Relaxed structures from a DFT study of these cases:
- the reaction OH* + BuNH2 → C4H10N* + H2O (BuNH2 = butylamine) on methylated amorphous SiO2 (a model of SiOCH), with 2.8 Si-CH3 and 1.4 OH per nm²
- the reaction BuNH2 → C4H10N* + H* (by N-H scission, opening one of the surface's Si-O bonds; BuNH2 = butylamine) on methylated amorphous SiO2 (a model of SiOCH), with 2.8 Si-CH3 and 1.4 OH per nm²
- butylamine adsorbed on methylated amorphous SiO2 (a model of SiOCH), with 2.8 Si-CH3 and 1.4 OH per nm²

They can include metastable forms and reference structures, such as a clean host or a free molecule. Learned potentials proposed many of the starting structures, and made any amorphous part.

A slab (C8H29NO55Si29), relaxed in r2SCAN+rVV10 with the first 34 atoms held:
122
Lattice="12.0481 0 0 -0.1842 12.0409 0 0 0 32.5" pbc="T T F"
H 6.495 8.504 6
H 1.397 2.37 6.221
H 5.891 4.253 6.189
H 11.44 11.547 6.236
O 0.269 11.59 6.618
O 0.771 2.226 6.933
O 8.161 3.645 7.092
H 10.634 4.226 7.212
Si 6.606 3.958 7.436
Si 6.571 8.685 7.449
Si 0.771 0.764 7.654
O 7.192 10.182 7.744
H 2.94 4.14 7.884
Si 9.444 3.98 8.027
O 5.941 2.668 8.148
O 7.549 7.546 8.092
O 5.076 8.57 8.086
O 2.237 0.405 8.21
O 6.488 5.182 8.481
O 9.145 0.083 8.704
O 11.695 0.874 8.784
O 9.067 5.368 8.81
O 3.884 10.753 8.875
O 9.703 2.679 8.951
Si 7.654 6.183 8.968
Si 7.948 10.878 9
Si 3.326 0.06 9.346
Si 10.2 1.178 9.301
Si 4.285 9.267 9.312
O 8.806 9.659 9.647
O 2.968 8.441 9.835
O 6.863 11.426 10.101
O 5.329 9.28 10.562
O 2.308 11.819 10.685
Si 3.013 4.298 9.331
O 3.013 5.893 9.467
O 4.473 1.163 9.661
Si 5.365 2.514 9.67
O 4.381 3.744 9.99
O 1.797 3.603 10.152
O 7.306 6.464 10.516
Si 2.851 7.023 10.58
O 6.528 2.623 10.817
O 10.317 1.082 10.901
Si 9.202 9.483 11.213
O 1.409 6.79 11.288
O 11.723 3.25 11.545
O 10.678 10.031 11.484
O 4.136 7.032 11.583
Si 1.293 3.316 11.666
O 9.019 7.969 11.72
Si 7.091 11.468 11.715
Si 10.454 2.328 11.925
O 9.032 3.159 11.857
Si 4.97 8.401 11.918
Si 7.575 2.413 12.042
Si 7.676 7.091 11.952
Si 2.005 0.295 12.131
O 7.929 0.847 12.074
O 8.174 10.352 12.097
O 1.97 1.931 12.214
O 0.314 11.839 12.327
O 6.409 7.963 12.518
O 1.676 4.574 12.647
O 5.86 11.268 12.744
Si 1.154 6.124 12.752
Si 11.431 10.615 12.788
O 3.976 9.248 12.868
O 8.004 5.96 13.033
O 11.69 6.136 13.348
O 0.275 9.365 13.29
O 2.737 11.619 13.261
O 10.722 1.809 13.411
O 7.081 2.761 13.549
O 1.926 7.174 13.742
H 9.218 3.877 13.764
O 10.41 11.252 13.888
Si 3.354 10.28 13.955
Si 1.13 8.482 14.348
Si 5.963 11.251 14.41
Si 10.313 0.701 14.533
O 9.166 4.279 14.642
Si 8.497 5.771 14.576
H 7.052 9.12 14.72
H 8.276 10.383 14.716
H 2.906 2.439 14.769
O 6.217 0.733 14.931
O 8.771 1.015 14.893
H 0.968 1.522 14.877
Si 7.372 1.869 14.923
Si 11.296 6.484 14.929
O 2.264 9.5 14.882
O 4.529 10.717 14.949
O 9.706 6.807 14.959
C 7.273 10.136 15.051
H 6.22 5.469 15.423
O 0.056 7.853 15.381
H 0.832 11.901 15.468
C 0.687 0.876 15.72
H 4.389 2.672 15.667
H 11.5 4.149 15.659
C 7.091 6.055 15.722
H 6.81 7.11 15.691
C 3.308 2.597 15.771
N 11.278 0.868 15.91
C 11.842 5.114 16.033
H 2.933 3.559 16.132
H 0.885 5.105 16.091
H 7.252 10.154 16.144
H 3.332 0.523 16.356
C 7.234 2.781 16.51
H 6.356 3.424 16.55
H 10.975 1.54 16.601
C 2.934 1.471 16.731
H 8.117 3.378 16.719
H 7.342 5.81 16.754
C 1.429 1.338 16.961
H 11.459 5.252 17.047
H 7.124 2.027 17.293
H 1.024 2.311 17.272
H 3.422 1.644 17.695
H 1.228 0.635 17.775

A slab (C8H29NO55Si29), relaxed in r2SCAN+rVV10 with the first 34 atoms held:
122
Lattice="12.0481 0 0 -0.1842 12.0409 0 0 0 32.5" pbc="T T F"
H 6.495 8.504 6
H 1.397 2.37 6.221
H 5.891 4.253 6.189
H 11.44 11.547 6.236
O 0.269 11.59 6.618
O 0.771 2.226 6.933
O 8.161 3.645 7.092
H 10.634 4.226 7.212
Si 6.606 3.958 7.436
Si 6.571 8.685 7.449
Si 0.771 0.764 7.654
O 7.192 10.182 7.744
H 2.94 4.14 7.884
Si 9.444 3.98 8.027
O 5.941 2.668 8.148
O 7.549 7.546 8.092
O 5.076 8.57 8.086
O 2.237 0.405 8.21
O 6.488 5.182 8.481
O 9.145 0.083 8.704
O 11.695 0.874 8.784
O 9.067 5.368 8.81
O 3.884 10.753 8.875
O 9.703 2.679 8.951
Si 7.654 6.183 8.968
Si 7.948 10.878 9
Si 3.326 0.06 9.346
Si 10.2 1.178 9.301
Si 4.285 9.267 9.312
O 8.806 9.659 9.647
O 2.968 8.441 9.835
O 6.863 11.426 10.101
O 5.329 9.28 10.562
O 2.308 11.819 10.685
Si 3.017 4.299 9.331
O 3.017 5.893 9.47
O 4.473 1.163 9.662
Si 5.368 2.513 9.672
O 4.385 3.744 9.991
O 1.801 3.602 10.151
O 7.303 6.464 10.515
Si 2.849 7.024 10.581
O 6.532 2.62 10.819
O 10.322 1.085 10.902
Si 9.199 9.479 11.213
O 1.406 6.791 11.288
O 11.723 3.259 11.537
O 10.676 10.029 11.479
O 4.131 7.036 11.588
Si 1.293 3.319 11.664
O 9.017 7.965 11.719
Si 7.092 11.467 11.716
Si 10.463 2.331 11.926
O 9.037 3.156 11.867
Si 4.967 8.404 11.919
Si 7.58 2.407 12.043
Si 7.671 7.091 11.951
Si 2.001 0.295 12.128
O 7.939 0.843 12.068
O 8.168 10.344 12.097
O 1.963 1.931 12.212
O 0.31 11.839 12.322
O 6.406 7.965 12.518
O 1.677 4.576 12.646
O 5.86 11.277 12.746
Si 1.151 6.125 12.753
Si 11.424 10.617 12.784
O 3.977 9.255 12.869
O 7.994 5.961 13.034
O 0.272 9.369 13.287
O 2.731 11.623 13.262
O 10.751 1.819 13.414
O 11.689 6.133 13.352
O 7.084 2.747 13.551
O 1.922 7.177 13.74
H 9.218 3.889 13.759
O 10.397 11.259 13.873
Si 3.349 10.285 13.956
Si 1.126 8.486 14.345
Si 5.961 11.251 14.412
Si 10.329 0.718 14.528
H 2.898 2.39 14.607
O 9.154 4.282 14.639
Si 8.49 5.775 14.576
H 7.046 9.112 14.701
H 8.268 10.376 14.715
H 0.971 1.367 14.817
O 6.227 0.728 14.947
O 8.778 0.994 14.884
Si 7.386 1.86 14.927
Si 11.29 6.488 14.931
O 2.261 9.501 14.881
O 9.699 6.814 14.953
C 7.264 10.124 15.046
O 4.522 10.726 14.95
H 4.4 2.711 15.445
H 6.209 5.497 15.426
O 0.05 7.86 15.379
C 3.318 2.673 15.573
C 7.091 6.063 15.729
H 6.829 7.124 15.719
H 0.878 11.894 15.714
C 0.703 0.893 15.766
H 2.969 3.684 15.802
H 11.416 4.171 15.756
N 11.295 0.971 15.89
H 0.871 5.07 16.044
C 11.828 5.135 16.053
H 7.237 10.128 16.138
H 3.332 0.703 16.448
C 7.251 2.778 16.51
H 6.391 3.446 16.529
C 2.932 1.696 16.679
H 8.149 3.349 16.73
H 10.951 0.706 16.801
H 7.343 5.796 16.756
C 1.422 1.606 16.901
H 1 2.61 17.009
H 11.523 5.342 17.082
H 7.104 2.032 17.295
H 3.409 2.006 17.614
H 1.214 1.072 17.836

A slab (C8H31NO56Si29), relaxed in r2SCAN+rVV10 with the first 34 atoms held:
125
Lattice="12.0481 0 0 -0.1842 12.0409 0 0 0 32.5" pbc="T T F"
H 6.495 8.504 6
H 1.397 2.37 6.221
H 5.891 4.253 6.189
H 11.44 11.547 6.236
O 0.269 11.591 6.618
O 0.771 2.226 6.933
O 8.161 3.645 7.092
H 10.633 4.226 7.212
Si 6.606 3.958 7.436
Si 6.571 8.685 7.449
Si 0.771 0.764 7.654
O 7.192 10.182 7.744
H 2.94 4.14 7.884
Si 9.444 3.98 8.027
O 5.941 2.668 8.148
O 7.549 7.546 8.092
O 5.076 8.57 8.086
O 2.237 0.405 8.21
O 6.488 5.182 8.481
O 9.145 0.083 8.704
O 11.695 0.874 8.784
O 9.067 5.368 8.81
O 3.884 10.753 8.875
O 9.703 2.679 8.951
Si 7.654 6.183 8.968
Si 7.948 10.878 9.001
Si 3.326 0.06 9.347
Si 10.2 1.178 9.301
Si 4.285 9.267 9.312
O 8.806 9.659 9.647
O 2.968 8.441 9.835
O 6.863 11.426 10.101
O 5.329 9.28 10.562
O 2.308 11.819 10.685
Si 3.013 4.297 9.331
O 2.994 5.891 9.48
O 4.472 1.165 9.664
Si 5.368 2.516 9.673
O 4.383 3.747 9.989
O 1.799 3.591 10.144
O 7.298 6.463 10.515
Si 2.84 7.027 10.587
O 6.531 2.628 10.821
O 10.324 1.081 10.902
Si 9.198 9.477 11.214
O 1.402 6.81 11.309
O 11.717 3.259 11.529
O 10.676 10.019 11.486
O 4.13 7.033 11.586
Si 1.283 3.318 11.656
O 9.011 7.962 11.719
Si 7.094 11.468 11.714
Si 10.465 2.323 11.932
O 9.044 3.155 11.864
Si 4.966 8.401 11.915
Si 7.586 2.41 12.041
Si 7.664 7.09 11.951
Si 1.996 0.3 12.124
O 7.939 0.845 12.055
O 8.17 10.345 12.098
O 1.958 1.934 12.213
O 0.309 11.836 12.315
O 6.403 7.97 12.517
O 1.666 4.58 12.633
O 5.864 11.276 12.747
Si 1.153 6.129 12.769
Si 11.436 10.608 12.783
O 3.974 9.251 12.866
O 7.965 5.962 13.042
O 0.306 9.364 13.263
O 2.73 11.622 13.254
O 10.772 1.811 13.415
O 11.702 6.129 13.389
O 7.106 2.747 13.552
H 3.491 3.404 13.739
H 9.233 3.918 13.769
O 1.935 7.173 13.762
Si 3.357 10.287 13.945
O 10.43 11.238 13.895
Si 1.138 8.491 14.345
H 4.822 4.312 14.433
Si 5.973 11.249 14.413
Si 10.364 0.702 14.536
C 4.115 3.504 14.626
O 9.175 4.322 14.645
Si 8.49 5.805 14.578
H 4.683 2.582 14.729
H 7.068 9.107 14.665
H 8.274 10.385 14.747
O 8.802 0.993 14.837
Si 7.421 1.853 14.921
Si 11.269 6.527 14.949
O 9.684 6.876 14.908
O 2.267 9.517 14.888
O 4.523 10.737 14.944
O 6.254 0.722 14.951
C 7.265 10.11 15.044
H 1.465 2.739 15.248
H 3.178 1.003 15.25
O 0.05 7.894 15.38
H 6.239 5.521 15.531
H 11.44 4.221 15.813
H 2.791 4.758 15.765
C 7.131 6.094 15.78
H 6.866 7.153 15.774
O 11.189 0.9 15.883
C 3.262 3.774 15.858
H 0.113 0.656 15.995
C 2.18 2.718 16.079
H 7.213 10.085 16.135
C 2.746 1.313 16.2
C 11.716 5.216 16.158
H 0.74 5.241 16.359
H 1.825 11.437 16.389
N 1.685 0.346 16.542
C 7.289 2.773 16.503
H 6.413 3.422 16.52
H 8.177 3.361 16.717
H 3.9 3.826 16.749
H 7.436 5.837 16.796
H 3.564 1.297 16.934
H 1.606 2.955 16.982
H 11.203 5.399 17.106
H 7.165 2.027 17.292
H 1.467 0.414 17.531
